Relaxed structures from a DFT study of the aqueous cleavage of the Si-Si bond of Si(SiH3)(OH)F-SiH3 (a cluster model of silicon) by water; 3 further explicit waters

They can include metastable forms and fragments. Learned potentials proposed many of the starting structures.

The reactants' complex (1 F, 15 H, 5 O and 3 Si atoms, singlet), relaxed in B3LYP-D4 in a continuum of water:
24
pbc="F F F"
O 1.148 0.648 -0.918
Si 1.635 0.384 0.628
F 3.279 0.425 0.639
Si 1.033 -1.76 1.406
Si 0.904 2.19 1.951
O -1.766 -2.067 -1.279
O -1.188 2.069 -1.386
O 0.581 -1.393 -2.438
O -2.457 0.17 0.139
H 0.987 -0.144 -1.527
H 1.721 -2.022 2.697
H -0.434 -1.814 1.628
H 1.422 -2.809 0.428
H 1.564 2.142 3.281
H 1.223 3.484 1.292
H -0.566 2.088 2.138
H -2.042 -1.269 -0.758
H -2.481 -2.215 -1.915
H -1.121 2.964 -1.02
H -0.292 1.677 -1.278
H -0.281 -1.699 -2.046
H 1.196 -2.134 -2.316
H -2.026 0.167 1.007
H -2.038 0.919 -0.353

The products' complex (1 F, 15 H, 5 O and 3 Si atoms, singlet), relaxed in B3LYP-D4 in a continuum of water:
24
pbc="F F F"
O -0.626 2.156 0.714
Si -0.886 1.215 -0.576
F -2.405 1.491 -1.113
Si 0.553 1.775 -2.334
Si 2.396 -1.065 0.304
O -0.791 -2.264 -1.976
O -1.113 1.34 3.181
O -1.08 -1.282 2.447
O -0.833 -0.36 -0.136
H 2.111 0.293 0.822
H 1.959 1.79 -1.86
H 0.419 0.776 -3.425
H 0.207 3.119 -2.866
H 2.028 -1.147 -1.129
H 1.635 -2.073 1.08
H 3.849 -1.342 0.445
H -1.449 -2.131 -2.677
H -0.843 1.866 1.651
H -2.003 1.567 3.494
H -1.127 0.358 3.044
H -0.969 -1.034 1.499
H -0.258 -1.741 2.68
H -0.84 -1.074 -0.837
H 0.065 -2.233 -2.432

An intermediate (1 F, 15 H, 5 O and 3 Si atoms, singlet), relaxed in B3LYP-D4 in a continuum of water:
24
pbc="F F F"
O 1.095 0.035 1.124
Si 0.105 1.229 0.36
F 1.617 1.944 -0.33
Si -0.179 3.278 1.493
Si -0.535 0.866 -1.879
O -1.377 0.459 0.986
O -1.904 -2.053 0.316
O 0.596 -2.408 0.552
O 1.576 -2.82 -1.816
H 2.041 0.211 0.996
H -1.243 3.262 2.541
H 1.077 3.731 2.16
H -0.553 4.358 0.532
H -1.872 0.238 -2.085
H 0.459 -0.021 -2.559
H -0.54 2.143 -2.65
H -0.435 -2.39 0.45
H -1.478 0.498 1.95
H -2.446 -2.471 1.002
H -1.82 -1.087 0.579
H 0.842 -1.441 0.815
H 0.995 -2.577 -0.37
H 1.44 -2.025 -2.358
H 2.538 -2.957 -1.81

An intermediate (1 F, 15 H, 5 O and 3 Si atoms, singlet), relaxed in B3LYP-D4 in a continuum of water:
24
pbc="F F F"
O 0.423 -0.072 1.397
Si 1.63 -0.845 0.589
F 2.429 -1.781 1.646
Si 0.822 -2.184 -1.15
Si -2.402 -1.705 1.139
O -2.2 1.344 -0.419
O -0.154 2.369 0.644
O 2.752 0.251 0.14
O 1.84 2.586 -1.034
H -0.516 -0.479 1.305
H 0.004 -1.341 -2.058
H -0.005 -3.297 -0.623
H 1.968 -2.747 -1.913
H -3.649 -1.486 1.98
H -3.047 -2.379 -0.06
H -1.872 -2.947 1.835
H -2.141 0.455 0.026
H -2.094 1.158 -1.367
H -1.009 2.052 0.134
H 0.149 1.513 1.085
H 2.42 3.362 -0.957
H 2.476 1.078 -0.323
H 0.562 2.571 -0.042
H 1.615 2.521 -1.977
